Relaxed structures: amorphous Ta58Ga19Ti16Nb7 oxide

A learned potential made each cell by melting and quenching, and DFT then relaxed it at 0 K.

A cell of the glass, with its volume free (Ga6Nb2O69Ta18Ti5), relaxed in r2SCAN+rVV10:
100
Lattice="10.9496 0 0 0 10.9496 0 0 0 10.9496" pbc="T T T"
O 4.399 2.323 0.022
O 1.146 5.013 0.007
Ga 2.429 2.09 0.277
O 6.62 7.385 0.301
O 9.287 3.063 0.538
Ti 7.804 4.127 0.474
O 0.231 1.458 0.623
Ta 10.915 8.274 0.555
O 8.943 8.4 0.69
O 5.11 5.118 0.836
O 2.713 0.445 1.033
Nb 4.947 6.967 1.037
Ti 7.193 9.155 1.355
O 2.723 3.525 1.493
O 6.645 3.195 1.552
O 8.13 5.574 1.631
O 0.381 6.849 1.583
Ti 1.465 5.212 1.737
Ta 4.743 3.406 1.806
O 0.272 9.684 1.856
O 5.371 8.899 1.973
Ti 10.432 2.511 2.076
O 3.021 6.354 2.057
O 7.905 10.495 2.255
O 0.137 4.104 2.431
Ta 1.6 10.937 2.422
O 4.776 1.803 2.951
O 5.309 6.684 3.044
O 0.824 1.488 3.084
O 7.43 8 3.239
O 9.265 1.893 3.372
O 4.43 4.387 3.369
Ta 8.14 6.088 3.449
Ga 8.711 0.141 3.727
O 2.653 10.34 3.846
O 8.518 4.242 3.867
Ta 3.622 6.045 3.935
O 1.819 5.335 4.011
Ta 5.666 8.501 3.977
O 9.691 6.799 4.145
O 5.632 10.373 4.205
Ta 5.607 1.311 4.537
O 3.841 7.952 4.566
O 1.173 8.181 4.628
O 9.708 10.046 4.809
O 7.521 1.059 4.876
O 6.892 5.836 4.874
Ga 10.334 8.304 4.891
O 6.379 3.15 5.004
Ta 8.555 2.878 5.156
O 2.375 2.996 5.286
O 10.359 3.754 5.459
Ta 2.305 9.381 5.531
Ta 1.108 4.405 5.578
O 4.325 5.486 5.694
O 6.374 8.222 5.778
O 4.538 1.313 6.04
O 9.676 1.493 6.089
O 1.132 10.711 6.098
Ta 6.027 4.756 6.168
O 0.862 6.109 6.405
O 3.878 9.892 6.467
Ga 3.328 2.694 6.792
O 7.896 3.807 6.804
O 10.302 8.643 6.793
Ta 10.251 10.863 6.817
O 4.992 3.563 7.398
O 1.853 3.993 7.447
O 1.849 8.478 7.458
O 6.602 5.965 7.569
O 9.566 6.07 7.629
Nb 6.186 7.869 7.606
O 8.606 10.453 7.668
Ti 4.421 0.036 7.792
Ta 0.078 7.171 7.812
O 5.978 9.898 7.842
O 4.454 7.63 8.132
Ga 8.654 4.642 8.317
O 3.558 1.679 8.355
O 10.901 0.641 8.488
O 6.019 1.134 8.768
O 9.949 3.405 8.829
O 1.687 6.451 8.872
O 7.577 8.354 8.87
Ta 2.843 8.328 9.147
O 3.569 10.045 9.133
Ta 7.348 10.659 9.089
Ta 5.143 2.837 9.267
Ta 1.991 4.554 9.288
O 3.775 4.377 9.52
O 10.257 7.583 9.678
O 8.668 0.932 9.849
Ta 10.316 1.895 9.836
O 1.44 2.705 9.781
O 6.76 3.506 9.807
O 8.271 5.431 9.973
Ga 8.334 7.254 10.194
O 1.448 8.788 10.418
O 3.781 7.474 10.639
O 6.8 10.071 10.769

A cell of the glass, with its volume free (Ga6Nb2O69Ta18Ti5), relaxed in r2SCAN+rVV10:
100
Lattice="10.8368 0 0 0 10.8368 0 0 0 10.8368" pbc="T T T"
O 0.945 3.361 0.139
Ta 2.63 4.655 0.066
Ta 6.438 5.078 0.23
O 9.504 8.816 0.199
Ta 5.762 9.898 0.303
O 4.353 5.594 0.415
O 3.52 9.987 0.543
O 8.242 5.643 0.948
O 7.867 0.535 1.01
Ta 8.257 2.347 1.004
O 3.216 3.062 0.962
O 7.08 8.742 1.123
O 10.762 6.711 1.653
O 9.827 2.468 1.909
O 2.391 5.579 2.02
O 6.159 6.074 2.009
O 7.249 3.531 2.194
O 3.945 8.009 2.195
Ti 8.553 8.902 2.202
O 5.358 10.167 2.271
Ta 4.232 6.264 2.429
Ga 3.482 9.928 2.548
O 3.011 0.983 2.617
O 10.167 9.748 2.558
Ti 3.058 2.679 2.814
O 4.656 3.924 2.771
Ta 8.027 5.61 2.815
Ta 0.693 5.545 2.967
O 1.266 3.63 3.238
O 8.55 7.323 3.211
O 1.875 9.312 3.207
O 9.747 4.72 3.304
O 7.819 9.997 3.411
O 6.153 1.321 3.579
O 0.423 1.138 3.844
Ta 10.323 2.719 3.862
Nb 5.97 3.066 3.866
Ta 0.441 10.043 4.025
Ta 6.083 9.936 4.153
O 6.892 5.055 4.322
O 4.263 6.186 4.283
O 8.479 2.335 4.357
O 0.895 6.458 4.48
O 4.033 2.526 4.572
O 6.224 8.138 4.557
O 4.119 9.993 4.585
Ga 5.827 6.446 5.168
O 10.627 8.831 5.34
O 10.606 3.273 5.623
O 9.557 0.271 5.815
O 6.339 2.788 5.846
O 6.672 10.761 5.811
Ta 7.946 1.281 5.921
O 1.536 10.562 5.856
O 2.434 8.08 6.059
Ti 4.102 2.466 6.413
Ta 0.752 7.25 6.389
Ta 3.315 9.797 6.37
O 4.514 4.489 6.492
O 9.612 6.609 6.533
O 3.97 0.739 6.818
O 2.448 3.128 6.889
O 6.424 6.18 6.891
Ga 0.699 2.685 7.021
O 4.895 8.809 7.037
Ti 10.772 10.212 7.01
Ga 6.19 4.162 7.246
O 1.449 5.738 7.228
Ga 3.102 5.032 7.582
O 8.149 1.817 7.656
O 7.97 4.478 7.784
O 0.395 8.542 7.751
O 0.568 1.032 7.898
Ta 8.384 6.443 7.876
O 7.465 8.042 8.097
O 5.238 2.724 8.219
O 4.03 6.495 8.305
Ta 5.487 7.617 8.346
O 2.766 9.791 8.354
O 9.497 10.21 8.427
O 10.664 3.348 8.576
Ga 8.807 3.119 8.781
O 3.17 4.028 9.248
O 9.586 6.531 9.358
O 6.536 6.029 9.506
O 2.534 1.361 9.781
Nb 0.663 1.967 9.84
O 7.185 10.173 9.76
Ti 4.477 2.328 9.855
O 5.132 8.535 9.974
O 9.4 1.649 10.144
Ta 2.223 10.166 10.06
Ta 8.961 10.453 10.136
O 7.968 3.642 10.389
O 1.294 5.915 10.354
O 1.294 8.522 10.427
O 0.456 0.14 10.546
O 5.23 0.821 10.463
Ta 10.795 7.251 10.652
O 5.586 3.411 10.776

A cell of the glass, with its volume free (Ga6Nb2O69Ta18Ti5), relaxed in r2SCAN+rVV10:
100
Lattice="10.9194 0 0 0 10.9194 0 0 0 10.9194" pbc="T T T"
O 10.209 0.274 0.191
Ti 1.651 7.229 0.229
O 9.254 2.715 0.444
O 5.598 6.855 0.432
Nb 7.364 7.319 0.473
O 5.377 0.15 0.823
Ta 4.716 1.961 0.825
O 0.233 6.155 0.807
O 1.111 9.116 0.775
O 7.159 9.216 0.91
O 8.145 0.428 1.556
O 4.651 3.587 1.738
Ta 9.942 1.519 1.755
O 2.573 7.383 1.77
O 0.588 2.557 1.948
O 3.233 1.257 1.967
O 9.471 4.656 1.968
O 8.178 7.071 2.287
Ta 6.282 10.556 2.426
O 5.125 8.836 2.46
Ta 10.321 6.153 2.644
Ga 0.788 9.359 2.577
O 0.407 0.242 2.818
O 6.266 1.591 2.789
O 10.341 8.119 2.83
O 4.378 5.989 3.058
Ta 3.801 7.795 3.15
Ta 1.921 1.662 3.191
O 8.969 2.141 3.33
Ti 4.64 4.247 3.446
O 2.757 3.447 3.546
O 6.496 4.13 3.477
O 7.716 9.763 3.497
O 0.828 5.579 3.658
O 2.229 9.003 3.741
Ta 8.374 8.115 3.974
Ta 7.338 2.6 4.133
O 5.227 10.674 4.09
O 9.294 6.125 4.516
O 2.843 0.768 4.616
Ga 1.418 4.185 4.643
O 0.599 2.517 4.698
O 6.83 7.408 4.812
O 4.741 2.677 5.093
O 4.083 7.675 5.091
O 9.597 8.71 5.22
O 4.814 5.039 5.401
O 6.853 1.296 5.501
O 8.13 3.776 5.541
Ga 2.112 9.566 5.538
Ta 4.645 0.731 5.562
O 0.692 10.695 5.86
Ta 5.426 6.771 6.057
Ga 0.221 1.542 6.194
Ta 8.949 5.323 6.188
O 2.222 4.415 6.255
O 1.351 8.114 6.433
O 3.639 10.049 6.417
O 9.406 0.818 6.491
Ga 10.018 9.914 6.506
Ta 4.083 3.767 6.754
O 10.497 4.41 6.778
O 7.26 6.049 6.94
O 3.555 1.828 7.022
O 5.743 0.051 7.17
O 5.878 8.236 7.239
O 8.144 9.557 7.161
Ta 7.608 0.611 7.294
O 9.519 6.972 7.421
O 0.983 2.191 7.735
O 5.612 3.48 7.745
O 4.43 5.967 7.671
Ti 0.431 7.687 7.843
Ti 7.761 7.848 7.766
O 7.747 2.294 7.99
Ga 4.633 9.605 7.987
Ta 1.107 4.217 8.08
O 1.162 6.05 8.238
O 10.605 9.446 8.221
O 2.931 3.699 8.49
Ta 2.723 1.46 8.839
O 3.913 0.094 8.98
O 7.704 0.084 9.241
Ta 6.87 3.559 9.209
O 8.65 4.237 9.335
O 4.329 8.297 9.27
O 1.369 0.295 9.517
O 7.326 7.897 9.46
O 1.283 8.177 9.532
O 6.03 5.182 9.615
Ta 4.571 6.504 9.596
O 0.379 4.063 9.855
Ti 0.365 9.807 10.043
O 3.402 2.229 10.441
O 2.949 6.091 10.379
O 6.243 2.496 10.591
O 9.51 8.89 10.557
Nb 8.409 10.341 10.818
Ta 9.76 4.493 10.896
O 8.638 6.075 10.878

A cell of the glass, with its volume free (Ga6Nb2O69Ta18Ti5), relaxed in r2SCAN+rVV10:
100
Lattice="10.9432 0 0 0 10.9432 0 0 0 10.9432" pbc="T T T"
O 6.897 5.472 0.139
O 1.272 9.778 0.36
O 2.369 4.567 0.515
O 7.229 8.052 0.522
O 2.617 2.024 0.613
Ta 8.566 6.746 0.627
O 5.082 10.336 0.582
O 8.855 2.298 0.734
Ta 7.617 3.672 1.046
O 4.026 6.446 0.98
O 1.231 7.081 1.003
Ga 6.871 9.753 1.007
Ta 1.546 0.561 1.105
O 5.66 3.365 1.15
Ta 0.082 8.51 1.247
O 9.681 10.389 1.218
O 8.698 5.067 1.691
O 9.532 7.538 2.071
O 2.968 0.007 2.166
Ga 2.131 4.53 2.344
O 0.41 1.154 2.473
O 4.172 8.688 2.498
Nb 4.379 6.871 2.654
O 5.332 1.229 2.817
O 6.644 9.855 2.812
Ta 5.188 3.101 2.994
O 7.37 3.153 3.022
O 3.369 3.315 2.966
O 0.384 9.347 3.006
O 0.574 3.962 3.056
Ta 4.594 10.472 3.107
O 5.384 5.183 3.234
O 2.735 5.975 3.398
O 6.42 7.417 3.598
Ta 10.454 10.865 3.663
O 8.754 10.185 4.157
O 9.802 2.116 4.344
Ta 7.369 8.935 4.562
O 3.405 10.677 4.633
Ti 8.3 3.227 4.676
Ta 0.32 3.416 4.792
Ti 6.057 6.027 4.835
O 4.039 7.413 4.837
O 5.585 9.697 4.874
O 5.405 2.853 4.967
O 8.799 7.473 5.04
O 1.702 2.194 5.149
O 7.425 4.946 5.149
O 0.436 10.868 5.221
O 9.628 4.481 5.282
O 1.201 5.068 5.432
Ta 2.903 5.96 5.574
Ga 4.002 9.102 5.686
O 4.678 5.159 5.791
Ta 2.082 0.518 6.178
O 7.908 2.404 6.231
O 6.722 7.082 6.228
Ta 8.735 6.126 6.338
Ta 4.459 3.199 6.539
O 7.491 9.491 6.535
O 2.483 9.617 6.665
O 3.686 1.521 6.821
O 2.896 4.314 6.964
O 2.367 6.965 6.976
O 0.185 3.345 7.204
O 10.535 5.978 7.189
O 4.613 8.443 7.349
Ti 1.118 4.803 7.611
O 1.139 0.764 7.722
Ti 6.311 8.188 7.724
O 5.736 3.497 7.842
O 7.82 4.799 7.834
O 8.781 7.462 7.852
Ga 7.876 10.499 8.032
Ta 7.788 2.758 8.106
O 6.804 1.09 8.326
Ti 2.663 8.62 8.425
Ga 0.361 2.046 8.75
O 0.823 8.411 8.698
O 9.402 2.178 8.848
O 6.196 6.804 8.881
Nb 10.387 7.097 8.915
O 6.454 9.603 8.96
O 1.903 3.182 9.077
O 3.714 10.181 9.129
O 9.298 10.532 9.129
O 1.003 5.769 9.242
Ta 6.249 5.029 9.339
O 3.231 7.434 9.558
O 4.421 4.708 9.718
Ta 5.244 0.044 9.787
O 4.556 1.843 9.779
O 7.248 3.364 9.938
O 9.361 5.863 10.033
Ta 3.304 3.205 10.279
O 0.253 1.228 10.507
O 9.897 8.126 10.612
Ga 2.415 6.318 10.726
Ta 9.276 0.603 10.756
O 7.331 0.264 10.871

A cell of the glass, with its volume free (Ga5Nb3O70Ta18Ti5), relaxed in r2SCAN+rVV10:
101
Lattice="11.2052 0 0 0 11.2052 0 0 0 11.2052" pbc="T T T"
O 0.307 5.609 0.032
O 9.648 2.172 0.174
Ta 8.293 3.724 0.431
O 4.641 0.831 0.564
O 4.855 7.145 0.991
O 0.351 0.614 1.34
O 2.998 5.114 1.332
O 4.89 3.306 1.536
O 7.045 4.859 1.497
Ta 5.078 5.249 1.49
Ta 1.214 10.179 1.558
Ti 8.201 10.849 1.635
O 0.996 3.438 1.725
O 8.892 9.186 1.687
Ta 10.738 2.235 1.992
O 2.911 10.709 2.05
O 6.462 10.819 2.116
O 9.248 3.617 2.164
O 9.014 6.362 2.354
Nb 4.727 0.164 2.46
O 9.258 0.788 2.587
O 0.397 8.991 2.674
Ga 1.858 4.765 2.836
O 6.51 8.188 2.786
Ta 8.326 7.969 3.04
O 0.624 5.965 3.219
O 2.86 7.819 3.232
O 5.008 5.892 3.284
Ta 4.693 7.783 3.4
O 4.911 1.512 3.623
Ta 8.466 4.906 3.6
Ga 1.065 7.603 3.728
O 10.882 2.167 3.829
O 4.585 9.869 3.759
O 2.984 4.203 4.132
O 7.016 3.92 4.231
O 7.588 1.302 4.416
O 8.894 8.973 4.488
O 9.92 4.555 4.648
O 7.962 6.529 4.613
Ta 9.403 1.075 4.722
Ga 6.109 2.422 4.838
O 10.767 10.862 4.756
O 4.986 7.925 5.257
O 0.322 8.127 5.329
Ti 4.741 9.992 5.695
O 4.389 2.974 5.846
Ta 10.272 9.389 5.855
O 6.345 10.518 5.875
O 1.078 4.398 5.978
Ta 2.964 4.453 5.97
O 9.472 2.423 6.061
O 3.145 6.364 6.067
O 8.846 11.06 6.287
O 3.873 0.264 6.367
Ta 10.459 3.999 6.504
Ga 8.224 6.682 6.462
O 6.326 1.874 6.702
O 9.004 5.114 6.934
Ta 4.723 7.05 7.109
O 9.015 8.251 7.105
O 6.551 6.9 7.178
Ta 7.322 0.3 7.357
O 4.586 5.032 7.372
O 4.489 9.01 7.43
Ta 4.402 1.846 7.467
O 0.273 2.415 7.524
O 11.084 9.964 7.469
O 2.841 3.261 7.806
O 7.235 9.845 8.229
O 11.11 4.863 8.26
O 5.475 0.382 8.427
O 2.277 9.676 8.59
O 8.55 1.142 8.687
O 3.059 0.944 8.799
Ti 4.013 10.322 8.787
Nb 1.336 1.987 8.903
O 5.12 2.917 9.012
O 4.511 6.825 9.088
Ta 8.336 8.607 9.12
Ta 4.058 4.704 9.206
O 8.973 6.834 9.24
O 0.279 7.636 9.173
Ta 0.556 9.507 9.182
O 0.246 0.448 9.576
Nb 10.606 5.95 9.6
O 2.373 5.384 9.681
O 9.698 9.76 9.787
Ti 9.516 0.676 10.079
O 0.774 3.102 10.224
O 6.997 8.209 10.346
O 4.434 9.525 10.274
O 9.107 4.688 10.365
Ga 5.2 7.872 10.532
O 3.25 3.228 10.558
O 5.242 4.881 10.697
O 6.94 2.594 11.019
O 8.175 0.036 11.121
Ta 5 2.49 11.054
O 1.15 9.455 11.085
Ti 1.747 4.465 11.194

A cell of the glass, with its volume free (Ga6Nb2O69Ta18Ti5), relaxed in r2SCAN+rVV10:
100
Lattice="11.1423 0 0 0 11.1423 0 0 0 11.1423" pbc="T T T"
O 5.624 10.922 0.052
Ta 2.669 6.123 0.23
Ti 7.687 0.05 0.352
Ti 8.138 3.618 0.531
O 0.744 5.721 0.541
O 7.59 7.171 0.615
O 9.966 2.911 0.713
O 9.201 5.27 0.692
O 7.315 1.843 0.807
O 9.501 0.277 1
O 2.658 7.732 1.084
Ti 4.025 11.131 1.371
Ta 10.93 1.261 1.539
O 3.022 1.394 1.492
O 4.865 3.098 1.476
Ta 10.804 4.569 1.469
O 5.3 8.316 1.703
O 1.03 3.125 1.846
O 7.463 9.984 1.751
O 3.069 5.242 1.93
Ta 3.024 3.32 2.036
Nb 7.109 8.116 2.068
O 7.442 3.968 2.209
Ti 6.239 2.393 2.35
Ga 3.666 8.208 2.558
O 3.214 10.041 2.618
O 0.74 11.129 2.638
O 5.438 0.627 2.686
O 10.339 5.056 3.185
O 10.118 1.869 3.264
O 8.841 8.276 3.305
O 6.816 6.692 3.435
O 7.456 1.643 3.812
O 1.908 8.149 3.764
O 3.259 3.167 3.864
O 5.724 3.495 3.885
Ga 7.046 4.896 3.864
Ta 1.465 9.998 3.964
O 4.155 7.252 4.146
O 5.877 9.187 4.21
Ta 6.489 10.984 4.215
O 1.063 5.734 4.627
O 8.225 10.433 4.635
Ta 9.061 2.313 4.704
O 8.513 4.244 4.831
O 11.004 9.575 4.871
Ta 9.194 8.799 5.017
Ta 10.456 5.246 5.159
Ta 2.524 6.77 5.15
Ta 5.925 7.403 5.244
O 5.868 5.457 5.34
O 2.55 10.729 5.253
Ta 4.552 3.749 5.369
O 10.626 3.275 5.48
O 9.85 6.948 5.539
O 3.346 5.144 5.747
O 5.844 0.515 5.795
O 7.582 8 5.832
O 9.063 1.22 6.192
O 0.866 1.499 6.442
O 3.808 2.141 6.382
Ga 2.52 0.824 6.595
O 5.996 3.237 6.567
O 2.291 7.699 6.676
O 5.082 7.505 6.922
O 0.045 4.936 7.027
O 9.14 9.888 7.19
Ti 0.225 2.899 7.266
Ta 5.647 1.613 7.48
O 0.095 7.708 7.987
Ta 9.097 0.53 8.085
O 7.368 1.454 8.115
O 4.318 5.206 8.239
O 5.074 10.988 8.209
O 2.361 0.085 8.293
O 1.798 3.319 8.263
O 10.176 2.087 8.415
Ga 1.938 7.94 8.53
Ga 0.137 5.937 8.564
Ga 10.011 8.936 8.565
O 6.93 6.346 8.81
Ta 5.167 6.957 8.812
O 3.68 8.47 8.943
O 4.604 2.426 8.96
O 10.72 10.682 8.967
Ta 3.382 3.832 9.091
O 9.779 5.338 9.342
O 1.86 6.165 9.361
O 9.047 7.931 9.719
O 6.015 8.583 9.671
Ta 4.774 9.966 9.702
Ta 1.382 10.794 9.807
O 8.244 11.009 9.79
O 1.231 8.969 9.966
Nb 8.353 6.251 10.126
O 7.342 4.4 10.368
O 4.36 6.373 10.5
O 3.195 10.526 10.827
O 2.931 3.997 10.893
O 0.844 0.934 11.089
